Relaxed point defects in FeSi (Pm-3m)

Each is one defect in a periodic cell, named by the atoms that it adds and removes. Nearby atoms may have rearranged, and its site needn't be the most stable one. Unless it was free, the lattice is the bulk crystal's, which may come from another functional.

Zn in place of one Fe atom (Fe31Si32Zn), relaxed in r2SCAN:
64
Lattice="5.4538 -5.4538 -5.4538 5.4538 5.4538 -5.4538 5.4538 5.4538 5.4538" pbc="T T T"
Fe 8.176 0 -8.176
Si 6.813 -1.36 -6.813
Si 6.813 1.36 -6.813
Si 9.549 1.359 -6.814
Fe 5.454 -2.722 -5.454
Fe 5.454 0 -5.454
Fe 8.181 0 -5.454
Fe 5.454 2.722 -5.454
Fe 8.186 2.722 -5.454
Fe 10.908 2.727 -5.454
Si 4.056 -4.056 -4.056
Si 4.095 -1.36 -4.095
Si 6.813 -1.36 -4.095
Si 4.095 1.36 -4.095
Si 6.813 1.36 -4.095
Si 9.549 1.359 -4.094
Si 4.056 4.056 -4.056
Si 6.851 4.056 -4.056
Si 9.548 4.095 -4.095
Si 12.267 4.095 -4.095
Fe 2.727 -2.727 -2.727
Fe 5.454 -2.722 -2.722
Fe 2.732 0 -2.732
Fe 5.454 0 -2.727
Fe 8.176 0 -2.732
Fe 2.727 2.727 -2.727
Fe 5.454 2.722 -2.722
Fe 8.181 2.727 -2.727
Fe 10.908 2.732 -2.732
Fe 5.454 5.454 -2.722
Fe 8.186 5.454 -2.722
Fe 10.908 5.454 -2.727
Si 1.398 -1.398 -1.398
Si 4.094 -1.359 -1.359
Si 6.814 -1.359 -1.359
Si 1.398 1.398 -1.398
Si 4.094 1.359 -1.359
Si 6.814 1.359 -1.359
Si 9.51 1.398 -1.398
Si 4.095 4.095 -1.36
Si 6.813 4.095 -1.36
Si 9.549 4.094 -1.359
Si 6.813 6.813 -1.36
Si 9.549 6.814 -1.359
Zn 0 0 0
Fe 2.731 0 0
Fe 5.454 0 0
Fe 8.176 0 0
Fe 2.732 2.732 0
Fe 5.454 2.727 0
Fe 8.176 2.732 0
Fe 5.454 5.454 0
Fe 8.181 5.454 0
Fe 8.176 8.176 0
Si 1.398 1.398 1.398
Si 4.094 1.359 1.359
Si 6.814 1.359 1.359
Si 4.095 4.095 1.36
Si 6.813 4.095 1.36
Si 6.813 6.813 1.36
Fe 2.727 2.727 2.727
Fe 5.454 2.722 2.722
Fe 5.454 5.454 2.722
Si 4.056 4.056 4.056

Zn in place of one Si atom (Fe32Si31Zn), relaxed in r2SCAN:
64
Lattice="5.4538 -5.4538 -5.4538 5.4538 5.4538 -5.4538 5.4538 5.4538 5.4538" pbc="T T T"
Si 6.821 -1.358 -6.819
Si 6.821 1.366 -6.816
Si 9.545 1.366 -6.813
Fe 5.46 0.011 -5.45
Fe 8.182 0.011 -5.45
Fe 5.46 2.72 -5.45
Fe 8.182 2.72 -5.45
Fe 10.914 2.727 -5.444
Si 4.114 -4.088 -4.089
Si 4.091 -1.358 -4.089
Si 6.821 -1.382 -4.089
Si 4.094 1.366 -4.089
Si 6.821 1.366 -4.089
Si 9.548 1.366 -4.089
Si 4.091 4.089 -4.089
Si 6.821 4.113 -4.089
Si 9.551 4.09 -4.089
Si 12.275 4.092 -4.089
Fe 5.418 -2.685 -2.686
Fe 5.46 0.011 -2.728
Fe 8.182 0.011 -2.728
Fe 5.46 2.72 -2.728
Fe 8.182 2.72 -2.728
Fe 10.914 2.727 -2.734
Fe 5.418 5.416 -2.686
Fe 8.224 5.416 -2.686
Fe 10.92 5.459 -2.728
Fe 13.629 5.459 -2.728
Si 1.367 -1.364 -1.365
Si 4.094 -1.361 -1.362
Si 6.821 -1.358 -1.359
Si 4.097 1.366 -1.365
Si 6.821 1.366 -1.362
Si 9.545 1.366 -1.365
Si 4.094 4.093 -1.362
Si 6.821 4.09 -1.359
Si 9.548 4.092 -1.362
Si 6.821 6.819 -1.383
Si 9.551 6.819 -1.359
Si 1.367 1.366 -1.342
Fe 2.77 -0.037 -0.038
Fe 5.466 0.005 0.004
Fe 8.176 0.005 0.004
Fe 5.466 2.727 0.004
Fe 8.176 2.727 0.004
Fe 2.77 2.769 -0.038
Fe 10.872 2.769 -0.038
Fe 5.46 5.459 0.01
Fe 8.182 5.459 0.01
Fe 8.182 8.18 0.01
Zn 1.367 1.366 1.365
Si 4.074 1.366 1.365
Si 6.821 1.366 1.365
Si 4.097 4.096 1.365
Si 6.821 4.092 1.365
Si 6.821 6.819 1.365
Fe 5.466 2.727 2.726
Fe 8.176 2.727 2.726
Fe 5.46 5.458 2.72
Fe 8.182 5.459 2.719
Fe 8.182 8.18 2.719
Fe 2.77 2.769 2.768
Si 4.094 4.093 4.092
Fe 5.418 5.416 5.416
